Relaxed structures: I-42d SiO2(110) on C2/c Ta2O5(111)

2 cells of SiO2(110) on 1 of Ta2O5(111), with [1-10] along [1-10]; the film is strained by +2.7% and −3.3% in the plane and −0.6% along its normal. The learned potential PET-MAD placed the film on the substrate, for up to three pairs of terminations. DFT then relaxed up to 6 Å on each side of the interface, with the rest of the substrate held and the rest of the film rigid, and the same atoms of each slab alone.

The strained slab of I-42d SiO2(110) alone (44 O and 22 Si atoms), relaxed in r2SCAN+rVV10:
66
Lattice="6.841 0 0 -0.4338 7.3202 0 0 0 33.6" pbc="T T F"
O 4.535 6.982 7.362
Si 5.237 7.308 8.661
O 6.34 1.485 8.962
O 2.328 5.36 8.991
O 6.466 6.205 9.126
Si 0.815 5.31 9.554
O 0.539 3.793 9.995
O 4.241 7.117 10.059
Si 6.566 2.383 10.248
Si 3.135 6.015 10.248
O 5.192 2.884 10.938
O 1.612 6.542 10.901
O 0.487 1.432 11.343
O 3.541 4.88 11.324
Si 1.541 0.414 11.966
Si 4.726 4.006 11.977
O 2.811 1.288 12.42
O 5.936 5.002 12.403
O 4.234 3.286 13.335
O 0.586 6.936 13.265
Si 3.109 2.198 13.722
Si 6.313 5.859 13.722
O 1.832 3.04 14.242
O 5.035 6.7 14.242
O 3.652 1.212 14.879
O 0.014 4.872 14.879
Si 4.929 0.368 15.398
Si 1.291 4.029 15.398
O 6.119 1.363 15.837
O 2.481 5.023 15.837
O 0.876 3.195 16.716
O 4.08 6.855 16.716
Si 6.529 2.198 17.155
Si 2.892 5.859 17.155
O 5.252 3.04 17.675
O 1.615 6.7 17.675
O 0.231 1.212 18.312
O 3.435 4.872 18.312
Si 1.508 0.368 18.831
Si 4.712 4.029 18.831
O 2.698 1.363 19.27
O 5.902 5.023 19.27
O 4.297 3.195 20.149
O 0.659 6.855 20.149
Si 3.109 2.198 20.588
Si 6.313 5.859 20.588
O 1.832 3.04 21.108
O 5.035 6.7 21.108
O 3.647 1.209 21.748
O 0.01 4.869 21.748
Si 4.933 0.373 22.262
Si 1.295 4.033 22.262
O 6.12 1.374 22.698
O 2.482 5.034 22.698
O 0.888 3.2 23.584
O 4.091 6.86 23.584
Si 6.595 2.144 24.034
Si 2.958 5.805 24.034
O 5.324 2.912 24.674
O 1.686 6.572 24.674
O 0.399 1.117 25.097
O 3.603 4.777 25.097
Si 1.865 0.609 25.5
Si 5.068 4.269 25.5
O 2.88 1.324 26.362
O 6.084 4.984 26.362
